Relaxed structures: P6/mmm ThNi2(0001) on Fd-3m Ge(111)

1 cell of ThNi2(0001) on 1 of Ge(111), with [2-1-10] along [10-1]; the film is strained by −1.6% and −1.6% in the plane and +2.1% along its normal. The learned potential PET-MAD placed the film on the substrate, for up to three pairs of terminations. DFT then relaxed up to 6 Å on each side of the interface, with the rest of the substrate held and the rest of the film rigid, and the same atoms of each slab alone.

The interface (14 Ge, 1 H, 8 Ni and 4 Th atoms), relaxed in r2SCAN+rVV10:
27
Lattice="4.0008 0 0 -2.0004 3.4648 0 0 0 50.4" pbc="T T F"
H 2.011 1.156 6.822
Ge 2.009 1.157 8.364
Ge 0.008 2.312 9.143
Ge 0.007 2.311 11.588
Ge 0.007 0.001 12.41
Ge 0 0 14.859
Ge 2 1.155 15.676
Ge 2 1.155 18.126
Ge 0 2.31 18.943
Ge 0 2.31 21.393
Ge 0 0 22.209
Ge -1.997 3.461 24.66
Ge 2.003 1.152 25.469
Ge 1.974 1.165 27.929
Ge -0.029 2.321 29.226
Ni 1.967 1.168 30.263
Ni 3.975 0.009 30.642
Th -0.031 2.323 32.401
Ni 3.96 0.021 34.417
Ni 1.957 1.177 34.373
Th -0.047 2.337 36.284
Ni 3.954 0.027 38.203
Ni 1.953 1.182 38.203
Th -0.055 2.335 40.05
Ni 3.961 0.024 42.101
Ni 1.96 1.179 42.088
Th -0.043 2.333 43.684

The strained slab of P6/mmm ThNi2(0001) alone (8 Ni and 4 Th atoms), relaxed in r2SCAN+rVV10:
12
Lattice="4.0008 0 0 -2.0004 3.4648 0 0 0 26.88" pbc="T T F"
Ni 3.951 0.019 6.926
Ni 1.954 1.172 6.927
Th -0.046 2.331 8.658
Ni 3.96 0.022 10.684
Ni 1.956 1.179 10.684
Th -0.048 2.336 12.541
Ni 3.953 0.026 14.461
Ni 1.953 1.181 14.461
Th -0.055 2.333 16.308
Ni 1.96 1.177 18.345
Ni 3.961 0.023 18.359
Th -0.043 2.332 19.941

The interface (14 Ge, 1 H, 8 Ni and 4 Th atoms), relaxed in r2SCAN+rVV10:
27
Lattice="4.0008 0 0 -2.0004 3.4648 0 0 0 51.2" pbc="T T F"
H 2.011 1.156 6.866
Ge 2.009 1.157 8.408
Ge 0.008 2.312 9.187
Ge 0.007 2.311 11.632
Ge 0.007 0.001 12.454
Ge 0 0 14.903
Ge 2 1.155 15.72
Ge 2 1.155 18.169
Ge 0 2.31 18.986
Ge 0 2.31 21.436
Ge 0 0 22.253
Ge 3.996 0.002 24.702
Ge 1.994 1.157 25.509
Ge 1.988 1.16 27.945
Ge -0.016 2.317 28.941
Th 1.984 1.162 31.214
Ni -0.001 0 32.974
Ni -0.005 2.313 33.065
Th 1.99 1.163 34.979
Ni 3.986 0.013 36.894
Ni -0.015 2.323 36.894
Th 1.986 1.168 38.813
Ni 3.988 0.009 40.668
Ni -0.013 2.319 40.67
Th 1.994 1.167 42.671
Ni 3.992 0.006 44.418
Ni -0.009 2.316 44.416

The strained slab of P6/mmm ThNi2(0001) alone (8 Ni and 4 Th atoms), relaxed in r2SCAN+rVV10:
12
Lattice="4.0008 0 0 -2.0004 3.4648 0 0 0 26.88" pbc="T T F"
Th 1.985 1.165 6.912
Ni 3.984 0.011 8.5
Ni -0.017 2.321 8.501
Th 1.98 1.168 10.528
Ni 3.982 0.013 12.417
Ni -0.018 2.323 12.417
Th 1.982 1.168 14.336
Ni 3.984 0.009 16.191
Ni -0.016 2.319 16.193
Th 1.991 1.167 18.194
Ni 3.988 0.007 19.941
Ni -0.013 2.316 19.939
